Relaxed structures from a DFT study of the reaction GaH(g) → GaH* (adsorption of a growth species) on clean AlN(10-10)

They can include metastable forms and reference structures, such as a clean host or a free molecule. Learned potentials proposed many of the starting structures, and made any amorphous part.

A slab (Al48GaH17N48), relaxed in r2SCAN+rVV10 with the first 48 atoms held:
114
Lattice="12.4152 0 0 0 9.9456 0 0 0 22.5" pbc="T T F"
H 0 4.48 6
H 3.104 4.48 6
H 6.208 4.48 6
H 9.311 4.48 6
H 0 9.453 6
H 3.104 9.453 6
H 6.208 9.453 6
H 9.311 9.453 6
H 0 2.213 6.542
H 3.104 2.213 6.542
H 6.208 2.213 6.542
H 9.311 2.213 6.542
H 0 7.186 6.542
H 3.104 7.186 6.542
H 6.208 7.186 6.542
H 9.311 7.186 6.542
Al 0 0 7.501
Al 3.104 0 7.501
Al 6.208 0 7.501
Al 9.311 0 7.501
N 0 1.898 7.501
N 3.104 1.898 7.501
N 6.208 1.898 7.501
N 9.311 1.898 7.501
Al 0 4.973 7.501
Al 3.104 4.973 7.501
Al 6.208 4.973 7.501
Al 9.311 4.973 7.501
N 0 6.871 7.501
N 3.104 6.871 7.501
N 6.208 6.871 7.501
N 9.311 6.871 7.501
Al 1.552 2.486 8.397
Al 4.656 2.486 8.397
Al 7.76 2.486 8.397
Al 10.863 2.486 8.397
N 1.552 4.385 8.397
N 4.656 4.385 8.397
N 7.76 4.385 8.397
N 10.863 4.385 8.397
Al 1.552 7.459 8.397
Al 4.656 7.459 8.397
Al 7.76 7.459 8.397
Al 10.863 7.459 8.397
N 1.552 9.357 8.397
N 4.656 9.357 8.397
N 7.76 9.357 8.397
N 10.863 9.357 8.397
N 1.552 1.875 10.181
N 4.665 1.878 10.181
N 7.76 1.874 10.171
N 10.854 1.878 10.181
Al 1.552 4.935 10.197
Al 4.657 4.934 10.197
Al 7.759 4.935 10.195
Al 10.862 4.934 10.197
N 1.552 6.85 10.179
N 4.654 6.848 10.178
N 7.76 6.846 10.174
N 10.865 6.848 10.178
Al 1.552 9.912 10.201
Al 4.656 9.917 10.194
Al 7.76 9.92 10.184
Al 10.863 9.917 10.194
Al 3.109 2.479 11.049
Al 12.41 2.48 11.049
Al 6.208 7.439 11.04
Al 9.311 7.439 11.04
Al 0 7.455 11.046
Al 3.104 7.455 11.046
Al 6.227 2.492 11.069
Al 9.292 2.492 11.069
N 0 4.365 11.086
N 3.104 4.365 11.086
N 6.209 4.376 11.084
N 9.31 4.376 11.084
N 3.109 9.34 11.095
N 6.218 9.326 11.086
N 9.301 9.326 11.086
N 12.41 9.34 11.095
N 3.105 1.852 12.889
N 6.218 1.859 12.869
N 9.301 1.859 12.869
N 12.414 1.852 12.889
N 3.106 6.827 12.88
N 6.21 6.827 12.881
N 9.309 6.827 12.881
N 12.413 6.827 12.88
Al 6.179 9.924 12.901
Al 9.34 9.924 12.901
Al 3.108 4.922 12.957
Al 6.228 4.899 12.963
Al 9.291 4.899 12.963
Al 12.412 4.922 12.957
Al -0.001 9.9 12.971
Al 3.105 9.9 12.971
Al 1.552 2.598 13.528
Al 4.671 2.592 13.52
Al 10.849 2.592 13.52
Al 7.76 7.516 13.539
Al 1.552 7.559 13.527
Al 4.657 7.558 13.526
Al 10.862 7.558 13.526
N 1.552 4.348 13.724
N 4.658 4.343 13.721
N 7.759 4.332 13.74
N 10.861 4.343 13.721
N 1.552 9.308 13.735
N 4.674 9.312 13.736
N 10.845 9.312 13.736
Al 7.76 2.526 13.818
N 7.76 9.309 13.769
Ga 7.76 0.517 15.438
H 7.76 9.452 16.645

A slab (Al48GaH17N48), relaxed in r2SCAN+rVV10 with the first 48 atoms held:
114
Lattice="12.4152 0 0 0 9.9456 0 0 0 22.5" pbc="T T F"
H 0 4.48 6
H 3.104 4.48 6
H 6.208 4.48 6
H 9.311 4.48 6
H 0 9.453 6
H 3.104 9.453 6
H 6.208 9.453 6
H 9.311 9.453 6
H 0 2.213 6.542
H 3.104 2.213 6.542
H 6.208 2.213 6.542
H 9.311 2.213 6.542
H 0 7.186 6.542
H 3.104 7.186 6.542
H 6.208 7.186 6.542
H 9.311 7.186 6.542
Al 0 0 7.501
Al 3.104 0 7.501
Al 6.208 0 7.501
Al 9.311 0 7.501
N 0 1.898 7.501
N 3.104 1.898 7.501
N 6.208 1.898 7.501
N 9.311 1.898 7.501
Al 0 4.973 7.501
Al 3.104 4.973 7.501
Al 6.208 4.973 7.501
Al 9.311 4.973 7.501
N 0 6.871 7.501
N 3.104 6.871 7.501
N 6.208 6.871 7.501
N 9.311 6.871 7.501
Al 1.552 2.486 8.397
Al 4.656 2.486 8.397
Al 7.76 2.486 8.397
Al 10.863 2.486 8.397
N 1.552 4.385 8.397
N 4.656 4.385 8.397
N 7.76 4.385 8.397
N 10.863 4.385 8.397
Al 1.552 7.459 8.397
Al 4.656 7.459 8.397
Al 7.76 7.459 8.397
Al 10.863 7.459 8.397
N 1.552 9.357 8.397
N 4.656 9.357 8.397
N 7.76 9.357 8.397
N 10.863 9.357 8.397
N 1.56 1.883 10.194
N 4.647 1.874 10.163
N 7.768 1.874 10.163
N 10.855 1.883 10.194
Al 1.556 4.931 10.209
Al 4.643 4.941 10.179
Al 7.772 4.941 10.179
Al 10.859 4.931 10.209
N 1.554 6.845 10.184
N 4.65 6.847 10.175
N 7.765 6.847 10.175
N 10.861 6.845 10.184
Al 1.553 9.915 10.2
Al 4.652 9.915 10.191
Al 7.763 9.915 10.191
Al 10.862 9.915 10.2
Al 6.207 2.468 11.018
N 6.208 4.363 11.028
Al 6.208 7.465 11.021
Al 0 2.481 11.06
Al 3.125 2.476 11.08
Al 9.29 2.476 11.08
N 0 4.366 11.103
N 3.119 4.365 11.112
N 9.296 4.365 11.113
Al 0 7.453 11.053
Al 3.104 7.457 11.054
Al 9.311 7.457 11.054
N 0 9.339 11.09
N 3.104 9.343 11.094
N 6.208 9.331 11.059
N 9.311 9.343 11.094
N 6.207 1.825 12.764
Al 6.208 4.953 12.802
N 6.208 6.834 12.847
N 0 1.857 12.901
N 3.143 1.87 12.933
N 9.272 1.87 12.932
N 0 6.821 12.893
N 3.115 6.815 12.897
N 9.3 6.815 12.898
Al 6.208 9.898 12.917
Al 0 4.919 12.979
Al 3.126 4.912 12.981
Al 9.288 4.912 12.982
Al 0 9.897 12.964
Al 3.11 9.91 12.969
Al 9.305 9.91 12.969
Al 1.566 2.586 13.547
Al 10.849 2.586 13.547
Al 1.557 7.562 13.533
Al 4.665 7.575 13.524
Al 7.75 7.576 13.525
Al 10.858 7.562 13.533
Al 4.75 2.506 13.665
Al 7.666 2.507 13.66
N 1.567 4.34 13.744
N 4.735 4.335 13.723
N 7.679 4.334 13.725
N 10.848 4.339 13.744
N 1.556 9.312 13.724
N 4.667 9.321 13.715
N 7.748 9.321 13.715
N 10.859 9.312 13.724
Ga 6.195 3.93 15.353
H 6.201 5.225 16.237

A slab (Al48GaH17N48), relaxed in r2SCAN+rVV10 with the first 48 atoms held:
114
Lattice="12.4152 0 0 0 9.9456 0 0 0 22.5" pbc="T T F"
H 0 4.48 6
H 3.104 4.48 6
H 6.208 4.48 6
H 9.311 4.48 6
H 0 9.453 6
H 3.104 9.453 6
H 6.208 9.453 6
H 9.311 9.453 6
H 0 2.213 6.542
H 3.104 2.213 6.542
H 6.208 2.213 6.542
H 9.311 2.213 6.542
H 0 7.186 6.542
H 3.104 7.186 6.542
H 6.208 7.186 6.542
H 9.311 7.186 6.542
Al 0 0 7.501
Al 3.104 0 7.501
Al 6.208 0 7.501
Al 9.311 0 7.501
N 0 1.898 7.501
N 3.104 1.898 7.501
N 6.208 1.898 7.501
N 9.311 1.898 7.501
Al 0 4.973 7.501
Al 3.104 4.973 7.501
Al 6.208 4.973 7.501
Al 9.311 4.973 7.501
N 0 6.871 7.501
N 3.104 6.871 7.501
N 6.208 6.871 7.501
N 9.311 6.871 7.501
Al 1.552 2.486 8.397
Al 4.656 2.486 8.397
Al 7.76 2.486 8.397
Al 10.863 2.486 8.397
N 1.552 4.385 8.397
N 4.656 4.385 8.397
N 7.76 4.385 8.397
N 10.863 4.385 8.397
Al 1.552 7.459 8.397
Al 4.656 7.459 8.397
Al 7.76 7.459 8.397
Al 10.863 7.459 8.397
N 1.552 9.357 8.397
N 4.656 9.357 8.397
N 7.76 9.357 8.397
N 10.863 9.357 8.397
N 1.555 1.879 10.18
N 4.656 1.875 10.172
N 7.756 1.879 10.18
N 10.863 1.878 10.182
Al 1.549 4.936 10.193
Al 4.656 4.94 10.188
Al 7.762 4.936 10.193
Al 10.863 4.935 10.202
N 1.552 6.846 10.179
N 4.656 6.848 10.178
N 7.76 6.846 10.179
N 10.863 6.847 10.181
Al 1.551 9.915 10.195
Al 4.656 9.913 10.195
Al 7.76 9.915 10.195
Al 10.863 9.911 10.198
Al 0.001 7.454 11.049
Al 3.104 7.461 11.043
Al 6.208 7.461 11.043
Al 9.311 7.454 11.049
Al 0.004 2.48 11.051
Al 3.116 2.474 11.061
Al 6.196 2.474 11.06
Al 9.307 2.48 11.052
N 0.003 4.366 11.096
N 3.107 4.364 11.078
N 6.205 4.364 11.077
N 9.308 4.366 11.097
N 0 9.339 11.088
N 3.103 9.34 11.082
N 6.209 9.34 11.081
N 9.311 9.339 11.088
N 0.004 1.855 12.889
N 3.111 1.853 12.875
N 6.201 1.852 12.873
N 9.307 1.856 12.889
Al 3.089 4.931 12.906
Al 6.223 4.931 12.905
N 0.002 6.82 12.887
N 3.104 6.826 12.879
N 6.207 6.826 12.878
N 9.309 6.82 12.887
Al 0.004 4.919 12.972
Al 9.307 4.919 12.972
Al 0 9.898 12.96
Al 3.1 9.903 12.952
Al 6.211 9.903 12.951
Al 9.311 9.898 12.96
Al 1.568 2.579 13.537
Al 7.743 2.578 13.537
Al 10.863 2.589 13.532
Al 1.553 7.568 13.529
Al 4.656 7.574 13.527
Al 7.758 7.568 13.529
Al 10.863 7.563 13.529
Al 4.656 2.471 13.709
N 1.572 4.336 13.736
N 4.656 4.347 13.674
N 7.739 4.336 13.736
N 10.863 4.339 13.737
N 1.552 9.315 13.724
N 4.656 9.322 13.71
N 7.759 9.315 13.724
N 10.863 9.312 13.724
Ga 4.672 3.935 15.65
H 4.678 5.305 16.432
